Relaxed structures from a DFT study of Mg on Si's site next to Sn on Si's site in SiO2 (P3221)

They can include metastable forms and reference structures, such as a clean host or a free molecule. Learned potentials proposed many of the starting structures, and made any amorphous part.

A periodic cell (MgO96Si46Sn, charge -2), relaxed in HSE06:
144
Lattice="-12.2981 4.2602 0 -2.4596 -12.7805 0 7.3788 4.2602 10.8321" pbc="T T T"
Si -5.984 -10.509 0.035
Si -8.526 2.261 0.046
Si -8.5 -6.299 0.065
Mg -13.512 -5.908 0.11
O -11.663 -6.053 0.448
O -7.011 -6.004 0.619
O -2.238 -5.927 0.61
O -11.988 2.431 0.637
O -7.033 2.418 0.634
O -4.549 -10.255 0.68
O -9.624 -1.799 0.671
O -4.657 -1.784 0.66
O -4.606 -6.771 1.147
O -12.095 -2.536 1.142
O -7.129 -2.483 1.132
O -2.182 -2.495 1.143
O -9.51 1.676 1.195
O -4.56 1.764 1.173
O -9.35 -6.803 1.332
O -2.096 -10.96 1.577
Si -10.919 -6.523 1.732
Si -6.051 -6.52 1.804
Si -1.265 -6.526 1.751
Si -8.575 -2.255 1.803
Si -3.631 -2.273 1.81
Si -10.971 1.97 1.804
Si -6.024 1.968 1.794
Si -3.592 -10.749 1.918
O -11.49 -7.871 2.445
O -1.825 -7.862 2.445
O -6.549 0.591 2.443
O -6.592 -7.886 2.462
O -9.034 -3.634 2.475
O -4.135 -3.647 2.48
O -11.491 0.589 2.45
O -1.838 0.668 2.457
O -1.112 -5.403 2.919
O -8.48 -1.111 2.937
O 1.385 -1.141 2.929
O -5.978 3.088 2.95
O -10.903 -5.418 2.952
O -5.989 -5.404 2.972
O -3.578 -1.175 2.988
O -3.758 -9.607 3.092
Si -7.522 -8.545 3.602
Si -2.707 -8.52 3.627
Si -9.975 -4.299 3.607
Si -5.075 -4.262 3.641
Si -0.152 -4.301 3.581
Si -7.524 0.009 3.586
Si -2.664 -0.011 3.63
Si -9.998 4.296 3.556
O -1.052 -3.13 4.22
O -8.448 1.158 4.227
O -8.493 -7.451 4.265
O -3.567 -7.358 4.337
O -10.881 -3.158 4.294
O -6.018 -3.125 4.284
O 1.36 1.108 4.298
O -3.617 1.056 4.365
O -1.706 -9.152 4.736
O -9.014 -4.922 4.746
O 0.766 -4.934 4.746
O -6.598 -0.615 4.739
O -1.645 -0.626 4.722
O -9.076 3.653 4.723
O -4.162 -4.88 4.815
O -4.126 3.602 4.754
Si -8.542 -6.31 5.398
Si 1.323 -6.283 5.432
Si -6.075 -1.972 5.422
Si -1.118 -1.999 5.367
Si -8.541 2.295 5.371
Si 1.272 2.262 5.406
Si -3.648 -6.247 5.491
Si -3.657 2.234 5.462
O -7.075 -6.125 6.023
O 0.326 -1.76 6.032
O -4.6 -1.705 6.009
O -7.086 2.591 5.992
O -2.188 -5.991 6.124
O -9.548 -1.733 6.103
O -2.212 2.465 6.129
O 2.717 2.524 6.078
O -2.126 -2.487 6.51
O 2.763 -2.468 6.54
O -4.644 -6.778 6.643
O 0.283 -6.776 6.565
O -7.09 -2.41 6.586
O -4.683 1.792 6.62
O 0.265 1.785 6.578
O -7.111 6.029 6.56
Si -3.592 -2.279 7.144
Si -6.142 -6.654 7.237
Si -1.149 -6.505 7.242
Si 1.324 -2.223 7.215
Si -6.17 2.015 7.194
Si 3.747 2.044 7.221
Si -8.519 -2.163 7.299
Si -1.172 1.995 7.268
O -4.087 -3.698 7.666
O -6.788 0.647 7.724
O -4.216 4.688 7.758
O -1.675 -7.882 7.89
O -9.037 -3.582 7.871
O 0.797 -3.584 7.892
O -1.647 0.618 7.944
O 3.248 0.677 7.908
O -3.493 -1.185 8.328
O 1.37 -1.067 8.34
O -1.016 -5.398 8.401
O 3.725 -5.275 8.419
O -6.132 3.078 8.409
O -1.083 3.139 8.405
O 3.854 3.181 8.356
O -6.23 -5.687 8.489
Si 2.362 -8.495 9.028
Si 4.637 -4.066 9.038
Si 2.269 0.07 9.037
Si -5.121 4.178 8.999
Si -0.166 4.297 9.045
Si -0.096 -4.254 9.059
Sn -5.33 -4.085 9.118
Si -2.602 -0.073 9.061
O -6.575 -2.753 9.435
O 3.613 -2.838 9.448
O 1.31 1.232 9.615
O 1.432 -7.383 9.718
O -1.057 -3.162 9.737
O -3.555 1.057 9.692
O -6.005 5.344 9.671
O -1.106 5.441 9.666
O -4.171 3.554 10.141
O 0.854 -4.883 10.196
O -1.657 -0.681 10.215
O 5.736 3.59 10.154
O 0.763 3.697 10.225
O 3.117 -0.486 10.29
O -6.792 -0.02 10.309
O -4.097 -4.831 10.407
Si 3.691 -1.926 10.777
Si -3.684 2.182 10.829
Si 6.234 2.218 10.816
Si 1.268 2.293 10.829

A periodic cell (MgO96Si46Sn), relaxed in HSE06:
144
Lattice="-12.2981 4.2602 0 -2.4596 -12.7805 0 7.3788 4.2602 10.8321" pbc="T T T"
Si -8.518 -6.324 0.028
Si -3.623 -6.2 0.012
Si -10.96 -1.977 0.037
Si -8.538 2.23 0.017
O -4.685 -10.165 0.172
O -13.998 -7.718 0.153
O -7 -6.156 0.538
O -2.125 -6.073 0.589
O -9.46 -1.829 0.574
O -4.627 -1.712 0.617
O -12.017 2.372 0.64
O -7.073 2.451 0.631
O -11.779 -5.814 0.765
Sn -3.065 -10.737 1.025
O -7.041 -2.56 1.147
O -2.202 -2.577 1.079
O -4.557 -6.728 1.211
O -9.537 1.722 1.168
O -4.591 1.815 1.188
O -9.398 -6.768 1.287
O -11.95 -2.269 1.254
Si -6.047 -6.523 1.79
Si -1.139 -6.343 1.84
Si -8.494 -2.294 1.786
Si -3.603 -2.189 1.772
Si -10.983 2.008 1.82
Si -6.054 2.035 1.816
Si -10.9 -6.477 1.868
O -1.435 0.595 2.166
O -11.433 -7.889 2.472
O -6.516 -7.882 2.51
O -9.053 -3.629 2.481
O -4.175 -3.504 2.499
O -6.553 0.671 2.513
O -3.096 -9.643 2.611
O 0.835 -3.582 2.578
O -1.458 -7.669 2.653
O -3.411 -1.01 2.842
O -6.057 -5.313 2.86
O -1.224 -5.115 2.871
O -8.435 -1.123 2.886
O 1.418 -1.086 2.919
O -6.027 3.203 2.926
O -10.789 -5.498 3.16
Si -2.402 0.154 3.364
Si -2.478 -8.524 3.546
Si -7.53 -8.481 3.614
Si -5.093 -4.245 3.586
Si -7.538 0.003 3.596
Si -9.911 4.261 3.609
Si -9.951 -4.247 3.679
Si -0.208 -4.152 3.658
O -3.365 1.287 4.041
O -3.623 -7.553 4.18
O -8.417 -7.286 4.224
O -8.515 1.096 4.249
O -10.956 -3.129 4.257
O 1.414 1.106 4.261
O -6.009 -3.177 4.371
O -1.093 -3.006 4.352
O -4.138 -4.994 4.646
O -1.605 -0.464 4.655
O -1.677 -9.172 4.793
O 0.632 -4.921 4.792
O -6.655 -0.659 4.773
O -9.009 3.59 4.782
O -4.259 3.607 4.827
O -8.985 -4.769 4.868
Si -3.645 -6.383 5.29
Si -3.658 2.2 5.336
Si 1.226 -6.276 5.41
Si -8.517 -6.21 5.417
Si -1.189 -1.806 5.419
Si -8.603 2.176 5.443
Si 1.271 2.214 5.417
Si -6.156 -2.014 5.468
O -2.16 -6.183 5.874
O -9.603 -1.753 6.009
O -7.072 -5.985 6.089
O 2.703 2.434 6.111
O -2.275 2.491 6.111
O -4.737 -1.689 6.166
O 0.219 -1.569 6.152
O -7.194 2.238 6.219
O -4.693 1.533 6.419
O -4.61 -6.758 6.531
O 2.6 -2.552 6.523
O 0.208 1.717 6.536
O -7.086 5.994 6.518
O 0.273 -6.773 6.615
O -7.166 -2.476 6.636
O -2.243 -2.245 6.592
Si -1.233 -6.548 7.139
Si -6.047 -6.514 7.203
Si -8.645 -2.2 7.219
Si 1.211 -2.213 7.247
Si 3.768 1.927 7.198
Si -1.218 2.005 7.213
Si -3.686 -2.174 7.264
Si -6.048 1.818 7.266
O 0.602 -3.58 7.831
O -4.094 4.882 7.828
O -1.714 -7.898 7.868
O 3.144 -7.801 7.941
O 3.292 0.537 7.862
O -1.771 0.647 7.916
O -4.2 -3.535 7.956
O -1.326 -5.315 8.179
O -6.453 0.51 8.188
O 3.683 -5.239 8.265
O -5.863 3.032 8.308
O -5.972 -5.409 8.391
O 3.854 3.032 8.357
O -1.11 3.115 8.374
O 1.402 -1.161 8.452
O -3.672 -1.108 8.538
Si -0.359 -4.267 8.926
Si 2.243 -8.575 9.035
Si 2.332 0.008 9.047
Si -5.006 4.217 8.968
Si -0.183 4.259 9.026
Si -5.073 -4.287 9.086
Si 4.576 -4.245 9.146
Si -2.589 0.003 9.123
O 3.719 -2.962 9.591
O 1.395 1.191 9.612
O -5.977 5.312 9.634
O 1.176 -7.578 9.702
O -1.252 -3.143 9.661
O -6.004 -3.044 9.741
O -1.121 5.405 9.656
O -3.648 1.001 9.845
O 0.512 -5.025 10.026
Mg -5.2 -1.092 10.03
O -4.018 3.61 10.091
O 5.709 3.568 10.13
O -4.145 -4.891 10.233
O -1.62 -0.654 10.207
O 0.721 3.639 10.205
O 3.233 -0.527 10.278
O 5.229 -4.978 10.434
Si 1.188 -6.312 10.709
Si 6.217 2.182 10.791
Si 1.307 2.267 10.812

A periodic cell (MgO96Si46Sn, charge +1, net moment 1 μB), relaxed in HSE06:
144
Lattice="-12.2981 4.2602 0 -2.4596 -12.7805 0 7.3788 4.2602 10.8321" pbc="T T T"
Si -1.258 -1.978 0.068
Si -8.436 2.165 0.063
O -11.789 -6.451 0.172
O -4.571 -10.282 0.294
O -2.249 -5.95 0.608
O -7.051 -5.99 0.658
O -4.692 -1.797 0.661
O -6.997 2.302 0.747
O -12.079 2.53 0.673
O -9.757 -1.707 0.829
Mg -12.958 -4.809 0.872
O -12.204 -2.749 0.981
O -7.222 -2.456 1.036
O -9.395 -6.945 1.151
O -4.625 -6.733 1.182
O -2.232 -2.522 1.229
O -4.485 1.755 1.239
O -9.574 1.857 1.155
Si -10.903 -6.77 1.616
O -1.578 -10.768 1.675
Si -1.271 -6.466 1.748
Sn -3.557 -10.821 1.795
Si -6.078 -6.527 1.837
Si -3.713 -2.322 1.827
Si -8.597 -2.235 1.825
Si -11.029 2.056 1.803
Si -5.951 1.909 1.905
O -11.444 -8.001 2.441
O -6.579 -7.933 2.432
O -1.766 -7.881 2.423
O -9.065 -3.655 2.432
O -4.26 -3.72 2.397
O -1.687 0.269 2.435
O -11.061 -5.35 2.452
O -11.492 0.665 2.459
O -6.43 0.525 2.571
O -1.011 -5.399 2.886
O -8.421 -1.146 2.992
O 1.323 -1.079 2.963
O -5.918 3.062 3.034
O -6.055 -5.462 3.053
O -3.671 -1.281 3.061
O -3.699 -9.517 3.194
Si -10.087 -4.376 3.437
Si -5.153 -4.255 3.625
Si -0.081 -4.287 3.604
Si -2.659 -0.176 3.648
Si -9.987 4.261 3.616
Si -7.405 -8.59 3.652
Si -2.667 -8.418 3.725
Si -7.483 -0.022 3.667
O -11.023 -3.291 4.177
O -6.095 -3.106 4.244
O -3.509 1.053 4.239
O -8.421 1.173 4.205
O 1.442 1.233 4.194
O -1.049 -3.234 4.324
O -8.266 -7.479 4.415
O -3.526 -7.247 4.391
O -9.244 -5.151 4.56
O 0.879 -5.007 4.669
O -3.945 3.562 4.741
O -1.614 -9.062 4.761
O -4.167 -4.757 4.797
O -1.728 -0.746 4.83
O -9.079 3.643 4.782
O -6.66 -0.638 4.904
Si 1.3 -6.408 5.345
Si -3.559 2.158 5.416
Si -8.511 2.26 5.398
Si 1.364 2.324 5.395
Si -8.525 -6.292 5.458
Si -3.657 -6.092 5.52
Si -1.145 -2.099 5.465
Si -6.107 -2.04 5.465
O -9.543 -1.977 6.003
O -4.619 -1.834 6.045
O -7.062 2.513 6.035
O 2.824 2.541 6.019
O -2.184 -5.866 6.11
O 0.314 -1.815 6.071
O -2.116 2.326 6.097
O -7.188 -5.795 6.244
O 0.241 -6.802 6.493
O 2.786 -2.518 6.545
O -4.621 1.729 6.545
O -7.071 -2.561 6.647
O -2.15 -2.577 6.629
O 0.384 1.793 6.55
O -7.075 5.98 6.601
O -4.688 -6.464 6.705
Si -1.168 -6.48 7.2
Si -8.54 -2.255 7.249
Si 1.347 -2.292 7.217
Si -3.59 -2.185 7.228
Si -6.059 2.041 7.21
Si -1.059 1.957 7.243
Si 3.768 1.997 7.216
Si -6.125 -6.215 7.409
O -1.754 -7.844 7.813
O 3.192 0.632 7.834
O 0.861 -3.689 7.854
O 3.255 -7.85 8.003
O -1.434 0.584 7.989
O -6.587 0.733 7.961
O -4.106 -3.444 8.07
O -4.1 5.171 8.089
O 3.816 -5.281 8.272
O -3.498 -0.957 8.255
O -5.929 3.268 8.253
O -1.048 -5.397 8.378
O 1.378 -1.165 8.369
O -1.06 3.115 8.36
O 3.841 3.109 8.375
O -5.987 -5.09 8.611
Si -0.123 -4.246 8.997
Si -2.52 0.034 9.034
Si 2.262 0.02 9
Si -0.138 4.261 9.003
Si 2.243 -8.506 9.065
Si -7.587 0.08 9.075
Si -5.109 4.374 9.063
Si -4.838 -4.157 9.28
O 1.196 -7.408 9.619
O -1.02 -3.038 9.573
O 3.691 -2.997 9.573
O -3.447 1.209 9.639
O 1.303 1.157 9.613
O -6.118 5.435 9.73
O -1.107 5.299 9.752
O 0.859 3.668 10.117
O -3.777 -4.95 10.165
O 0.691 -4.871 10.234
O 3.162 -0.535 10.216
O -1.784 -0.666 10.293
O -6.803 -0.465 10.326
O -4.288 3.638 10.26
O 5.578 3.675 10.291
O -5.44 -3.056 10.454
Si 1.256 -6.274 10.765
Si -1.092 -2.024 10.813
Si 3.667 -1.949 10.786
Si -3.703 2.259 10.82
Si 1.259 2.264 10.784

A periodic cell (MgO96Si46Sn, charge +2, net moment 2 μB), relaxed in HSE06:
144
Lattice="-12.2981 4.2602 0 -2.4596 -12.7805 0 7.3788 4.2602 10.8321" pbc="T T T"
Si -3.689 -6.187 0.019
Si -1.262 -1.998 0.069
Si -8.454 2.177 0.074
O -11.822 -6.397 0.165
O -4.543 -10.294 0.32
O -7.054 -5.981 0.662
O -2.231 -5.918 0.657
O -4.693 -1.778 0.669
O -7.005 2.326 0.738
O -12.073 2.498 0.656
O -9.752 -1.702 0.829
O -12.205 -2.74 0.999
O -7.219 -2.467 1.038
O -9.41 -6.94 1.132
Mg -12.864 -4.785 1.063
O -4.628 -6.712 1.205
O -2.238 -2.532 1.232
O -9.57 1.807 1.172
O -4.486 1.762 1.22
O -1.629 -10.732 1.645
Si -10.917 -6.775 1.591
Si -6.097 -6.522 1.847
Si -1.254 -6.449 1.793
Si -3.721 -2.334 1.825
Si -8.593 -2.239 1.826
Si -11.033 2.032 1.798
Sn -3.608 -10.883 1.859
Si -5.956 1.912 1.888
O -11.473 -7.986 2.429
O -6.588 -7.94 2.411
O -1.771 -7.895 2.406
O -11.104 -5.33 2.409
O -9.079 -3.662 2.416
O -4.277 -3.747 2.359
O -1.68 0.182 2.448
O 0.786 -3.61 2.464
O -6.439 0.527 2.551
O 1.311 -1.085 2.941
O -1.004 -5.425 2.959
O -8.412 -1.163 3.003
O -5.919 3.054 3.028
O -6.069 -5.473 3.072
O -3.683 -1.325 3.09
O -3.705 -9.527 3.207
Si -10.104 -4.373 3.42
Si -7.408 -8.595 3.638
Si -5.148 -4.264 3.613
Si -0.072 -4.283 3.637
Si -10.01 4.257 3.605
Si -2.672 -8.426 3.735
Si -2.67 -0.22 3.67
Si -7.472 -0.029 3.662
O -11.041 -3.284 4.153
O -6.08 -3.104 4.226
O -3.485 1.057 4.206
O -8.415 1.155 4.221
O 1.415 1.222 4.194
O -1.051 -3.235 4.345
O -8.267 -7.483 4.402
O -3.516 -7.243 4.386
O -9.279 -5.171 4.535
O -1.604 -9.068 4.749
O 0.906 -4.991 4.694
O -3.934 3.565 4.717
O -4.146 -4.752 4.776
O -9.097 3.633 4.764
O -1.747 -0.755 4.87
O -6.63 -0.637 4.896
Si 1.296 -6.415 5.338
Si -8.535 -6.296 5.441
Si -6.076 -2.044 5.445
Si -3.531 2.165 5.383
Si -8.505 2.267 5.385
Si 1.361 2.316 5.396
Si -3.652 -6.084 5.517
Si -1.133 -2.102 5.487
O -9.533 -2.018 5.985
O -4.593 -1.855 6.046
O 2.83 2.534 5.998
O -7.047 2.553 5.997
O -2.184 -5.866 6.121
O 0.343 -1.816 6.052
O -2.095 2.336 6.072
O -7.202 -5.781 6.224
O 0.244 -6.809 6.487
O -4.599 1.731 6.511
O -7.043 -2.57 6.631
O 2.828 -2.502 6.578
O 0.39 1.806 6.568
O -7.074 5.973 6.592
O -4.701 -6.446 6.69
O -2.115 -2.578 6.672
Si -6.027 2.088 7.149
Si -1.162 -6.484 7.202
Si -8.524 -2.319 7.206
Si 1.361 -2.289 7.209
Si -3.57 -2.196 7.239
Si -1.061 1.976 7.243
Si 3.769 1.996 7.202
Si -6.138 -6.195 7.391
O -1.741 -7.851 7.813
O 0.888 -3.69 7.846
O 3.186 0.629 7.813
O -6.591 0.753 7.876
O 3.285 -7.883 8.001
O -1.455 0.605 7.985
O -4.075 -3.457 8.087
O -4.111 5.195 8.085
O 3.846 -5.328 8.248
O -5.908 3.258 8.244
O -3.516 -0.954 8.257
O -1.024 -5.403 8.382
O 1.376 -1.171 8.371
O -1.08 3.138 8.356
O 3.841 3.106 8.363
O -6.007 -5.059 8.588
Si -7.604 0.101 8.914
Si -0.099 -4.249 8.991
Si -2.528 0.038 9.031
Si 2.265 0.019 8.982
Si -0.146 4.276 9.001
Si 2.252 -8.524 9.062
Si -5.104 4.382 9.058
Si -4.866 -4.137 9.278
O 1.232 -7.399 9.607
O -0.998 -3.046 9.574
O 1.329 1.145 9.634
O 3.802 -3.105 9.729
O -3.472 1.194 9.657
O -6.139 5.413 9.729
O -1.098 5.351 9.724
O 0.832 3.664 10.122
O 0.744 -4.862 10.216
O 3.205 -0.583 10.153
O -3.873 -4.911 10.253
O -1.78 -0.667 10.277
O -6.732 -0.43 10.253
O -4.287 3.638 10.255
O 5.581 3.659 10.292
O -5.485 -2.945 10.384
Si 1.279 -6.272 10.76
Si -1.089 -2.022 10.802
Si -3.696 2.267 10.822
Si 1.258 2.268 10.79

A periodic cell (MgO96Si46Sn), relaxed in HSE06:
144
Lattice="-12.2981 4.2602 0 -2.4596 -12.7805 0 7.3788 4.2602 10.8321" pbc="T T T"
Si -8.503 -6.317 0.001
O -11.784 -6.458 0.112
Si -1.248 -1.999 0.059
Si -8.429 2.19 0.074
O -4.5 -10.334 0.371
O -2.264 -5.942 0.589
O -7.096 -5.989 0.695
O -4.694 -1.8 0.675
O -6.984 2.336 0.744
O -12.063 2.483 0.655
O -9.764 -1.732 0.813
Mg -13.094 -4.914 0.877
O -12.22 -2.742 0.999
O -7.224 -2.468 1.029
O -9.455 -6.97 1.144
O -4.65 -6.731 1.136
O -2.229 -2.522 1.222
O -4.477 1.76 1.239
O -9.554 1.877 1.177
Si -10.978 -6.771 1.599
Si -1.299 -6.472 1.742
Sn -3.346 -10.833 1.829
O -1.484 -10.654 1.845
Si -6.084 -6.535 1.832
Si -3.701 -2.313 1.837
Si -8.605 -2.25 1.812
Si -11.023 2.046 1.806
Si -5.938 1.919 1.895
O -11.49 -8.002 2.443
O -6.584 -7.936 2.434
O -1.833 -7.845 2.43
O -9.061 -3.666 2.428
O -4.242 -3.714 2.412
O -1.68 0.288 2.41
O -11.05 -5.363 2.459
O -6.443 0.53 2.539
O -11.461 0.641 2.454
O -1.034 -5.377 2.86
O -8.421 -1.155 2.973
O 1.288 -1.094 2.966
O -5.911 3.053 3.043
O -6.023 -5.478 3.054
O -3.649 -1.271 3.066
O -3.801 -9.497 3.193
Si -10.092 -4.393 3.424
Si -5.132 -4.268 3.632
Si -0.083 -4.294 3.585
Si -2.623 -0.152 3.623
Si -7.477 -0.034 3.643
Si -10.027 4.258 3.617
Si -7.401 -8.595 3.657
Si -2.716 -8.456 3.71
O -11.021 -3.3 4.164
O -6.093 -3.132 4.249
O -8.421 1.137 4.214
O -3.492 1.052 4.247
O -1.031 -3.215 4.294
O 1.403 1.127 4.347
O -8.268 -7.481 4.414
O -3.514 -7.257 4.425
O -9.233 -5.142 4.557
O -1.65 -9.099 4.745
O 0.852 -5.026 4.666
O -9.065 3.614 4.731
O -4.149 -4.763 4.809
O -1.698 -0.728 4.817
O -3.949 3.57 4.757
O -6.63 -0.651 4.862
Si 1.289 -6.425 5.334
Si -1.119 -2.085 5.44
Si -3.539 2.163 5.41
Si -8.496 2.259 5.373
Si 1.343 2.32 5.422
Si -8.526 -6.29 5.451
Si -3.643 -6.102 5.536
Si -6.098 -2.048 5.452
O -9.554 -1.981 5.99
O -4.609 -1.852 6.03
O -7.035 2.552 5.972
O 2.815 2.581 6.021
O 0.341 -1.83 6.057
O -2.107 2.341 6.114
O -7.185 -5.802 6.237
O -2.183 -5.849 6.155
O 0.235 -6.831 6.484
O 2.817 -2.499 6.548
O -4.607 1.731 6.536
O -2.124 -2.571 6.601
O -7.075 -2.537 6.636
O 0.393 1.849 6.635
O -7.082 5.997 6.596
O -4.686 -6.474 6.713
Si -1.155 -6.488 7.219
Si 1.371 -2.287 7.214
Si -8.547 -2.243 7.238
Si -3.57 -2.209 7.201
Si 3.761 2.027 7.209
Si -6.058 2.056 7.159
Si -1.07 1.976 7.279
Si -6.125 -6.219 7.405
O -1.763 -7.845 7.83
O -6.649 0.747 7.845
O 3.189 0.658 7.824
O 0.891 -3.678 7.866
O 3.267 -7.845 7.99
O -4.061 -3.496 8.016
O -1.454 0.594 8.005
O -4.108 5.171 8.089
O -3.494 -0.986 8.235
O -5.933 3.261 8.228
O 3.788 -5.264 8.251
O -0.976 -5.424 8.405
O 1.38 -1.144 8.352
O -1.095 3.129 8.405
O 3.844 3.132 8.373
O -5.983 -5.085 8.591
Si -0.059 -4.265 9.027
Si -2.538 0.011 9.036
Si 2.261 0.04 8.987
Si -7.603 0.123 9.014
Si -0.148 4.267 9.025
Si 2.267 -8.497 9.068
Si -5.112 4.355 9.054
Si -4.824 -4.151 9.246
O 3.671 -2.954 9.516
O -0.988 -3.08 9.604
O -3.475 1.171 9.648
O 1.304 1.174 9.607
O 1.244 -7.4 9.65
O -6.128 5.4 9.732
O -1.105 5.311 9.776
O 0.856 3.675 10.134
O -3.78 -4.942 10.155
O 0.786 -4.871 10.249
O 3.156 -0.512 10.207
O -6.765 -0.36 10.234
O -4.285 3.61 10.238
O -1.792 -0.7 10.278
O 5.615 3.648 10.261
O -5.437 -3.032 10.356
Si 1.348 -6.275 10.815
Si 3.659 -1.939 10.758
Si -3.728 2.228 10.825
Si 1.26 2.267 10.79

A periodic cell (MgO96Si46Sn, charge +1, net moment 1 μB), relaxed in HSE06:
144
Lattice="-12.2981 4.2602 0 -2.4596 -12.7805 0 7.3788 4.2602 10.8321" pbc="T T T"
Si -8.515 -6.319 0.019
Si -3.631 -6.221 0.01
Si -10.92 -1.935 0.032
Si -8.524 2.202 0.045
O -4.696 -10.139 0.128
O -13.892 -7.747 0.189
O -7.012 -6.184 0.567
O -2.126 -6.083 0.577
O -11.919 -5.981 0.624
O -9.431 -1.806 0.577
O -4.607 -1.719 0.594
O -7.059 2.435 0.643
O -11.983 2.441 0.656
Sn -3.138 -10.662 1.085
O -2.173 -2.554 1.069
O -4.558 -6.75 1.212
O -9.462 -6.732 1.236
O -7.021 -2.556 1.154
O -11.955 -2.264 1.203
O -9.53 1.707 1.192
O -4.573 1.795 1.183
Si -10.976 -6.482 1.785
Si -6.041 -6.538 1.808
Si -1.136 -6.342 1.826
Si -8.472 -2.29 1.795
Si -3.587 -2.188 1.753
Si -10.971 2.017 1.846
Si -6.035 2.007 1.821
O -1.445 0.616 2.159
O -11.443 -7.88 2.471
O -6.498 -7.896 2.539
O -9.058 -3.624 2.466
O -4.145 -3.513 2.473
O -6.531 0.641 2.513
O -1.424 -7.714 2.579
O 0.793 -3.576 2.556
O -3.101 -9.648 2.692
O -3.408 -1.004 2.822
O -6.033 -5.316 2.863
O -1.221 -5.148 2.888
O -8.427 -1.127 2.901
O -6.01 3.175 2.926
O -10.912 -5.403 3
O 1.448 -1.095 2.962
Si -2.416 0.156 3.37
Si -7.531 -8.502 3.621
Si -2.425 -8.498 3.558
Si -10.009 -4.244 3.623
Si -5.071 -4.233 3.568
Si -7.526 0 3.605
Si -9.876 4.261 3.642
Si -0.222 -4.153 3.664
O -3.563 -7.5 4.134
O -3.38 1.281 4.056
O -8.448 -7.317 4.202
O -10.978 -3.109 4.232
O -8.492 1.111 4.244
O -5.985 -3.148 4.33
O 1.459 1.118 4.291
O -1.121 -3.018 4.354
O -1.606 -0.469 4.643
O -4.124 -4.958 4.653
O -1.612 -9.134 4.795
O 0.645 -4.901 4.79
O -9.085 -4.833 4.813
O -6.659 -0.651 4.799
O -8.95 3.595 4.802
O -4.282 3.595 4.854
Si -3.626 -6.356 5.266
Si 1.227 -6.266 5.398
Si -8.549 -6.237 5.388
Si -1.206 -1.814 5.418
Si -3.661 2.195 5.357
Si 1.317 2.245 5.43
Si -6.15 -2.02 5.457
Si -8.588 2.162 5.462
O -2.155 -6.163 5.879
O -7.092 -5.978 6.036
O -9.594 -1.762 5.99
O 0.201 -1.575 6.149
O -2.263 2.501 6.095
O 2.743 2.467 6.134
O -4.751 -1.684 6.187
O -7.203 2.148 6.295
O -4.621 -6.796 6.459
O 2.582 -2.556 6.506
O -4.672 1.527 6.472
O 0.235 1.765 6.535
O -7.07 5.958 6.527
O 0.279 -6.754 6.613
O -7.161 -2.532 6.605
O -2.26 -2.241 6.598
Si -6.059 -6.551 7.119
Si -1.227 -6.538 7.138
Si -8.634 -2.229 7.185
Si 1.197 -2.223 7.237
Si 3.79 1.907 7.215
Si -1.196 2.043 7.198
Si -3.693 -2.137 7.287
Si -6.027 1.794 7.325
O 0.601 -3.596 7.82
O 3.278 0.517 7.849
O -4.12 4.86 7.76
O -1.702 -7.89 7.868
O 3.146 -7.82 7.919
O -1.735 0.683 7.908
O -4.222 -3.48 8.021
O -1.347 -5.308 8.179
O 3.737 -5.268 8.237
O -5.926 -5.461 8.324
O -6.366 0.494 8.332
O 1.387 -1.177 8.449
O -5.869 3.026 8.351
O 3.91 2.978 8.405
O -1.114 3.143 8.366
O -3.648 -1.051 8.532
Si -0.369 -4.264 8.916
Si 2.27 -8.586 9.035
Si 2.321 -0.01 9.037
Si -4.988 4.228 8.951
Si -0.168 4.266 9.025
Si -5.026 -4.383 9.054
Si -2.53 0.016 9.102
Si 4.582 -4.301 9.175
O -1.25 -3.13 9.647
O 3.724 -3.024 9.618
O 1.394 1.175 9.613
O -5.916 5.343 9.642
O 1.193 -7.593 9.693
O -1.112 5.406 9.665
O -6.242 -3.296 9.765
O -3.625 0.983 9.88
O 0.488 -5.039 10.018
O -3.961 3.626 10.047
Mg -5.1 -0.555 10.12
O 5.781 3.616 10.136
O -1.576 -0.633 10.197
O 0.733 3.632 10.198
O -4.153 -4.913 10.259
O 3.232 -0.559 10.256
O 5.24 -5.064 10.466
Si 1.17 -6.323 10.688
Si 6.255 2.21 10.797
Si 1.319 2.26 10.806
